Relaxed structures: P63/mmc Ho(10-10) on Fm-3m MgO(100)

3 cells of Ho(10-10) on 7 of MgO(100), with [1-21-3] along [01-3]; the film is strained by +4.7% and −2.1% in the plane and −0.9% along its normal. The learned potential PET-MAD placed the film on the substrate, for up to three pairs of terminations. DFT then relaxed up to 6 Å on each side of the interface, with the rest of the substrate held and the rest of the film rigid, and the same atoms of each slab alone.

The interface (Ho24Mg63O63), relaxed in r2SCAN+rVV10:
150
Lattice="2.9591 5.9181 0 -8.8772 2.9591 0 0 0 43.2" pbc="T T F"
O -1.482 1.479 6.729
Mg -5.921 2.959 6.745
Mg -2.962 2.959 6.745
Mg -0.003 2.959 6.745
O -7.4 4.438 6.729
O -4.441 4.438 6.729
O -1.482 4.438 6.729
O 1.477 4.438 6.729
Mg -5.921 5.918 6.745
Mg -2.962 5.918 6.745
Mg -0.003 5.918 6.745
Mg 2.956 5.918 6.745
O -4.441 7.397 6.729
O -1.482 7.397 6.729
Mg -1.482 1.479 8.833
Mg -7.4 4.439 8.833
Mg -4.441 4.439 8.833
Mg -1.482 4.439 8.833
Mg 1.477 4.439 8.833
Mg -4.441 7.397 8.833
Mg -1.482 7.397 8.833
O -5.921 2.958 8.852
O -2.962 2.958 8.852
O -0.003 2.958 8.852
O -5.921 5.918 8.852
O -2.962 5.918 8.852
O -0.003 5.918 8.852
O 2.956 5.918 8.852
O -1.481 1.479 10.945
Mg -5.92 2.959 10.928
Mg -2.961 2.959 10.928
Mg -0.002 2.959 10.928
O -7.399 4.438 10.945
O -4.44 4.438 10.945
O -1.481 4.438 10.945
O 1.478 4.438 10.945
Mg -5.92 5.918 10.928
Mg -2.961 5.918 10.928
Mg -0.002 5.918 10.928
Mg 2.957 5.918 10.928
O -4.44 7.397 10.945
O -1.481 7.397 10.945
O 0 0 13.028
Mg -4.439 1.48 13.028
Mg -1.479 1.48 13.028
O -5.918 2.959 13.028
O -2.959 2.959 13.028
O 0 2.959 13.028
Mg -7.398 4.439 13.028
Mg -4.439 4.439 13.028
Mg -1.479 4.439 13.028
Mg 1.48 4.439 13.028
O -5.918 5.918 13.028
O -2.959 5.918 13.028
O 0 5.918 13.028
Mg -4.439 7.398 13.028
Mg 0 0 15.12
O -4.439 1.48 15.12
O -1.479 1.48 15.12
Mg -5.918 2.959 15.12
Mg -2.959 2.959 15.12
Mg 0 2.959 15.12
O -7.398 4.439 15.12
O -4.439 4.439 15.12
O -1.479 4.439 15.12
O 1.48 4.439 15.12
Mg -5.918 5.918 15.12
Mg -2.959 5.918 15.12
Mg 0 5.918 15.12
O -4.439 7.398 15.12
O 0 0 17.213
Mg -4.439 1.48 17.213
Mg -1.479 1.48 17.213
O -5.918 2.959 17.213
O -2.959 2.959 17.213
O 0 2.959 17.213
Mg -7.398 4.439 17.213
Mg -4.439 4.439 17.213
Mg -1.479 4.439 17.213
Mg 1.48 4.439 17.213
O -5.918 5.918 17.213
O -2.959 5.918 17.213
O 0 5.918 17.213
Mg -4.439 7.398 17.213
O -4.437 1.48 19.324
O -1.481 1.484 19.321
Mg -8.873 2.959 19.307
Mg -5.914 2.958 19.312
Mg -2.962 2.96 19.313
Mg -0.003 2.959 19.307
O -7.395 4.434 19.321
O -4.439 4.438 19.324
O -1.483 4.438 19.319
O 1.48 4.439 19.304
Mg -5.914 5.914 19.301
Mg -2.958 5.918 19.314
Mg -0.003 5.922 19.301
O -4.434 7.398 19.319
Mg -1.466 1.485 21.413
O -5.89 2.955 21.446
O -2.985 2.963 21.447
O 0.014 2.978 21.417
Mg -7.409 4.433 21.413
Mg -4.431 4.443 21.423
Mg -1.492 4.446 21.414
Mg 1.481 4.439 21.355
O -5.926 5.92 21.403
O -2.958 5.918 21.439
O 0.01 5.915 21.403
O 2.947 5.898 21.418
Mg -4.424 7.39 21.414
Mg -1.484 7.393 21.423
Mg -5.934 5.945 23.426
Mg 0.019 5.891 23.426
O -1.488 1.445 23.469
Mg -6 2.907 23.548
O -7.385 4.472 23.469
O -1.459 4.464 23.451
O -4.455 7.372 23.452
Mg -0.06 2.912 23.589
Mg -8.813 3.006 23.594
Mg -2.873 3.01 23.552
O -4.343 1.484 23.732
O -4.531 4.434 23.731
O 1.48 4.438 23.783
Mg -2.956 5.919 23.766
Ho -3.843 1.435 26.038
Ho 1.48 4.433 26.049
Ho -5.024 4.479 26.032
Ho -0.01 1.475 27.108
Ho -1.925 4.356 27.094
Ho -3.998 7.479 27.09
Ho -6.399 5.881 29.042
Ho 0.475 5.944 29.044
Ho -4.442 2.956 29.082
Ho -7.937 2.941 30.127
Ho -0.948 2.968 30.125
Ho -2.961 5.915 30.082
Ho -3.456 1.477 32.181
Ho -5.429 4.436 32.181
Ho 1.475 4.436 32.181
Ho 0 1.477 33.27
Ho -1.973 4.436 33.27
Ho -3.946 7.396 33.27
Ho -4.443 2.959 35.246
Ho -6.415 5.918 35.246
Ho 0.489 5.918 35.246
Ho -7.889 2.954 36.339
Ho -0.985 2.954 36.339
Ho -2.957 5.913 36.339

The strained slab of P63/mmc Ho(10-10) alone (Ho24), relaxed in r2SCAN+rVV10:
24
Lattice="2.9591 5.9181 0 -8.8772 2.9591 0 0 0 24" pbc="T T F"
Ho -3.454 1.478 6.955
Ho -5.426 4.437 6.955
Ho 1.478 4.437 6.955
Ho -0.002 1.478 8.041
Ho -1.974 4.437 8.041
Ho -3.947 7.396 8.041
Ho -4.44 2.958 9.9
Ho -6.413 5.917 9.9
Ho 0.492 5.917 9.9
Ho -7.892 2.958 10.999
Ho -0.987 2.958 10.999
Ho -2.96 5.917 10.999
Ho -3.454 1.48 13.07
Ho -5.427 4.439 13.07
Ho 1.478 4.439 13.07
Ho 0.002 1.48 14.159
Ho -1.971 4.439 14.159
Ho -3.943 7.398 14.159
Ho -4.44 2.962 16.135
Ho -6.413 5.921 16.135
Ho 0.491 5.921 16.135
Ho -7.887 2.956 17.228
Ho -0.982 2.956 17.228
Ho -2.955 5.915 17.228
